Relaxed crystal structures

NaScO2 (I41/amd), relaxed in HSE06:
{"group": "I4_1/amd", "origin": 2, "cell": {"a": 4.387, "c": 9.391}, "sites": [["Sc", "4a", 0, 0.75, 0.125], ["Na", "4b", 0, 0.25, 0.375], ["O", "8e", 0, 0.25, 0.0966]]}
